Relaxed structures: amorphous Y0.5Zr0.5O1.07N0.46 on 4H-SiC

The learned potential PET-MAD made the insulator by melting and quenching. DFT then relaxed each cell, the stacks only partly.

A periodic stack with two interfaces, and hydrogen caps where the channel is cut (C120H24N21O47Si120Y19Zr19), relaxed in r2SCAN:
370
Lattice="9.2284 5.328 0 -9.2284 5.328 0 0 0 44.9383" pbc="T T T"
Si 0.015 0.036 0.005
Si 1.576 2.689 0.015
Si -6.133 5.306 0.021
Si -4.593 7.921 0.024
Si -1.524 8.008 0.023
Si 1.552 7.968 0.046
Si 3.117 5.287 0.052
C -3.066 1.788 0.605
C 0.006 1.801 0.609
C -4.564 4.447 0.571
C -1.497 4.439 0.551
C 4.655 4.416 0.625
C 1.552 4.461 0.63
C 7.707 4.464 0.597
C 0.011 7.103 0.628
C 3.106 7.095 0.607
C 1.542 9.757 0.619
C -6.155 7.08 0.654
C -3.031 7.099 0.659
Si -3.075 1.779 2.504
Si -0.002 1.782 2.506
Si -4.599 4.442 2.49
Si -1.529 4.439 2.482
Si 1.535 4.446 2.515
Si 4.625 4.434 2.514
Si 7.69 4.444 2.507
Si -6.154 7.097 2.521
Si -3.068 7.099 2.52
Si 0 7.099 2.516
Si 3.084 7.103 2.512
Si 1.536 9.767 2.517
C -1.538 0.888 3.142
C 1.538 0.888 3.142
C -6.152 3.552 3.142
C -3.076 3.552 3.142
C 0 3.552 3.142
C 3.076 3.552 3.142
C 6.152 3.552 3.142
C -4.614 6.216 3.142
C -1.538 6.216 3.142
C 1.538 6.216 3.142
C 4.614 6.216 3.142
C 0 8.88 3.142
Si -1.538 0.888 5.036
Si 1.538 0.888 5.036
Si -6.152 3.552 5.036
Si -3.076 3.552 5.036
Si 0 3.552 5.036
Si 3.076 3.552 5.036
Si 6.152 3.552 5.036
Si -4.614 6.216 5.036
Si -1.538 6.216 5.036
Si 1.538 6.216 5.036
Si 4.614 6.216 5.036
Si 0 8.88 5.036
C -3.076 1.776 5.666
C 0 1.776 5.666
C 3.076 1.776 5.666
C -7.69 4.44 5.666
C -4.614 4.44 5.666
C -1.538 4.44 5.666
C 1.538 4.44 5.666
C 4.614 4.44 5.666
C 7.69 4.44 5.666
C -3.076 7.104 5.666
C 0 7.104 5.666
C 3.076 7.104 5.666
Si -3.076 1.776 7.554
Si 0 1.776 7.554
Si 3.076 1.776 7.554
Si -7.69 4.44 7.554
Si -4.614 4.44 7.554
Si -1.538 4.44 7.554
Si 1.538 4.44 7.554
Si 4.614 4.44 7.554
Si 7.69 4.44 7.554
Si -3.076 7.104 7.554
Si 0 7.104 7.554
Si 3.076 7.104 7.554
C 0 0 8.178
C -4.614 2.664 8.178
C -1.538 2.664 8.178
C 1.538 2.664 8.178
C 4.614 2.664 8.178
C -6.152 5.328 8.178
C -3.076 5.328 8.178
C 0 5.328 8.178
C 3.076 5.328 8.178
C 6.152 5.328 8.178
C -1.538 7.992 8.178
C 1.538 7.992 8.178
Si 0 0 10.071
Si -4.614 2.664 10.071
Si -1.538 2.664 10.071
Si 1.538 2.664 10.071
Si 4.614 2.664 10.071
Si -6.152 5.328 10.071
Si -3.076 5.328 10.071
Si 0 5.328 10.071
Si 3.076 5.328 10.071
Si 6.152 5.328 10.071
Si -1.538 7.992 10.071
Si 1.538 7.992 10.071
C -3.076 1.776 10.702
C 0 1.776 10.702
C 3.076 1.776 10.702
C -7.69 4.44 10.702
C -4.614 4.44 10.702
C -1.538 4.44 10.702
C 1.538 4.44 10.702
C 4.614 4.44 10.702
C 7.69 4.44 10.702
C -3.076 7.104 10.702
C 0 7.104 10.702
C 3.076 7.104 10.702
H -3.076 1.776 11.772
H 0 1.776 11.772
H 3.076 1.776 11.772
H -7.69 4.44 11.772
H -4.614 4.44 11.772
H -1.538 4.44 11.772
H 1.538 4.44 11.772
H 4.614 4.44 11.772
H 7.69 4.44 11.772
H -3.076 7.104 11.772
H 0 7.104 11.772
H 3.076 7.104 11.772
H -3.076 1.776 15.632
H 0 1.776 15.632
H 3.076 1.776 15.632
H -7.69 4.44 15.632
H -4.614 4.44 15.632
H -1.538 4.44 15.632
H 1.538 4.44 15.632
H 4.614 4.44 15.632
H 7.69 4.44 15.632
H -3.076 7.104 15.632
H 0 7.104 15.632
H 3.076 7.104 15.632
C -3.076 1.776 16.702
C 0 1.776 16.702
C 3.076 1.776 16.702
C -7.69 4.44 16.702
C -4.614 4.44 16.702
C -1.538 4.44 16.702
C 1.538 4.44 16.702
C 4.614 4.44 16.702
C 7.69 4.44 16.702
C -3.076 7.104 16.702
C 0 7.104 16.702
C 3.076 7.104 16.702
Si 0 0 17.333
Si -4.614 2.664 17.333
Si -1.538 2.664 17.333
Si 1.538 2.664 17.333
Si 4.614 2.664 17.333
Si -6.152 5.328 17.333
Si -3.076 5.328 17.333
Si 0 5.328 17.333
Si 3.076 5.328 17.333
Si 6.152 5.328 17.333
Si -1.538 7.992 17.333
Si 1.538 7.992 17.333
C 0 0 19.227
C -4.614 2.664 19.227
C -1.538 2.664 19.227
C 1.538 2.664 19.227
C 4.614 2.664 19.227
C -6.152 5.328 19.227
C -3.076 5.328 19.227
C 0 5.328 19.227
C 3.076 5.328 19.227
C 6.152 5.328 19.227
C -1.538 7.992 19.227
C 1.538 7.992 19.227
Si -3.076 1.776 19.85
Si 0 1.776 19.85
Si 3.076 1.776 19.85
Si -7.69 4.44 19.85
Si -4.614 4.44 19.85
Si -1.538 4.44 19.85
Si 1.538 4.44 19.85
Si 4.614 4.44 19.85
Si 7.69 4.44 19.85
Si -3.076 7.104 19.85
Si 0 7.104 19.85
Si 3.076 7.104 19.85
C -3.076 1.776 21.738
C 0 1.776 21.738
C 3.076 1.776 21.738
C -7.69 4.44 21.738
C -4.614 4.44 21.738
C -1.538 4.44 21.738
C 1.538 4.44 21.738
C 4.614 4.44 21.738
C 7.69 4.44 21.738
C -3.076 7.104 21.738
C 0 7.104 21.738
C 3.076 7.104 21.738
Si -1.538 0.888 22.369
Si 1.538 0.888 22.369
Si -6.152 3.552 22.369
Si -3.076 3.552 22.369
Si 0 3.552 22.369
Si 3.076 3.552 22.369
Si 6.152 3.552 22.369
Si -4.614 6.216 22.369
Si -1.538 6.216 22.369
Si 1.538 6.216 22.369
Si 4.614 6.216 22.369
Si 0 8.88 22.369
C -1.538 0.888 24.262
C 1.538 0.888 24.262
C -6.152 3.552 24.262
C -3.076 3.552 24.262
C 0 3.552 24.262
C 3.076 3.552 24.262
C 6.152 3.552 24.262
C -4.614 6.216 24.262
C -1.538 6.216 24.262
C 1.538 6.216 24.262
C 4.614 6.216 24.262
C 0 8.88 24.262
Si 0 1.772 24.866
Si -7.696 4.443 24.895
Si -4.614 4.429 24.945
Si 1.534 4.441 24.87
Si 4.607 4.435 24.88
Si 7.688 4.438 24.889
Si -1.542 4.453 24.916
Si -6.154 7.099 24.887
Si -3.083 7.093 24.929
Si -0.006 7.101 24.873
Si 3.078 7.106 24.901
Si 6.145 7.099 24.909
C -0.014 1.776 26.729
C 1.52 4.441 26.748
C -0.022 7.107 26.741
C 3.043 1.76 26.774
C 4.572 4.423 26.763
C -1.544 4.465 26.83
C -3.105 7.079 26.848
C 3.052 7.096 26.802
C 6.137 7.075 26.823
C -1.556 9.755 26.776
C 1.502 9.778 26.796
C -4.638 4.4 26.874
Si -1.534 2.669 27.328
Si 1.501 2.67 27.338
Si 1.5 7.994 27.348
Si -0.046 0.034 27.421
Si 4.565 2.646 27.436
Si -6.184 5.317 27.409
Si 3.04 5.318 27.352
Si 6.117 5.264 27.37
Si 0.021 5.364 27.402
Si -1.552 7.977 27.389
Si -3.108 5.284 27.611
Si 4.589 7.924 27.58
O -1.435 2.667 28.957
O 1.44 2.734 28.99
O 5.998 5.092 29.033
O 2.987 5.304 29.049
O -1.475 7.99 29.033
O 1.404 7.973 28.994
O -0.133 0.121 29.053
O -6.263 5.395 29.083
O 0.256 5.472 29.054
N 4.416 2.681 29.163
N -3.157 5.216 29.33
N 4.6 7.725 29.299
Y 6.479 6.902 30.228
Zr 2.698 1.748 30.295
Zr 4.408 4.468 30.303
Y -0.092 9.11 30.349
Y -0.259 3.748 30.372
Zr 1.74 6.475 30.387
Y -2.958 7.102 30.418
Y -4.857 4.211 30.48
O 1.144 2.481 31.505
O 4.11 2.815 31.547
O 1.609 8.166 31.51
O 5.712 5.313 31.708
O 0.392 5.591 31.71
O 3.005 5.446 31.777
O -6.249 5.61 31.787
N -1.607 8.399 31.879
N -1.599 2.553 31.982
N -3.155 5.68 32.626
N -4.761 2.97 32.735
Zr 0.103 2.114 33.192
O -9.129 5.3 33.191
Zr 4.54 6.31 33.158
Zr -2.814 3.768 33.294
Zr 7.381 4.552 33.324
Y -1.179 6.75 33.313
Y -5.045 6.928 33.32
Y 2.221 9.337 33.278
Zr 1.402 4.996 33.497
O 2.021 3.104 33.82
N -0.602 4.178 33.922
N 6.19 6.013 34.318
O 0.922 6.87 34.27
O -6.149 5.604 34.632
O 3.221 5.805 34.712
N -1.782 8.419 34.774
O 4.465 2.83 35.226
O 0.304 1.76 35.533
O -3.217 3.555 35.479
O 2.026 8.907 35.875
Y 2.402 2.894 36.014
Y -1.007 3.56 36.034
Zr 1.953 6.795 36.109
O 1.039 4.751 36.208
Y -5.042 4.77 36.324
Zr -3.105 8.159 36.256
Y 5.648 6.396 36.382
Zr -8.279 5.308 36.529
O -3.364 6.271 36.925
N -6.836 6.309 37.4
O -1.832 1.688 37.529
N 3.703 6.886 37.58
O 0.585 6.902 37.672
N 5.972 4.359 37.775
N 2.615 3.753 38.176
O -1.277 4.356 38.164
N 0.075 9.844 38.238
O -5.01 4.445 38.513
Y 0.772 4.892 38.613
Y -3.094 5.348 38.911
Zr 4.257 4.493 39.006
Zr 2.454 1.964 39.29
Zr -1.496 2.512 39.273
Zr 7.591 4.688 39.282
Zr 4.085 7.887 39.338
Zr 0.632 8.087 39.275
O 0.506 2.922 39.864
N 4.188 2.791 40.214
N -3.233 3.167 40.17
O 0.505 6.134 40.476
O 2.337 8.293 40.456
N -0.949 8.475 40.456
N -1.582 0.955 40.631
N 4.31 6.032 40.62
O -2.78 6.219 40.77
O -7.213 6.147 40.967
Y 2.19 6.376 41.926
Zr 6.035 7.163 41.899
Y 0.243 2.013 41.997
Y -4.727 6.165 41.97
Zr -1.26 6.627 41.96
Y 1.449 9.705 42.096
Y 4.748 4.127 42.167
O -1.621 2.569 43.195
O -2.859 5.487 43.226
O 0.085 5.519 43.19
O 4.668 7.915 43.221
O 0.073 0.143 43.29
O 1.571 2.791 43.344
O -6.157 5.138 43.319
O 3.186 5.186 43.342
O 6.127 5.444 43.254
N -4.6 7.73 43.302
O 1.577 7.91 43.316
O -1.471 8.021 43.313
Si -4.596 2.667 44.882
Si -1.539 2.664 44.885
Si 0.039 5.349 44.867
Si 6.169 5.348 44.924
Si -3.007 5.365 44.866
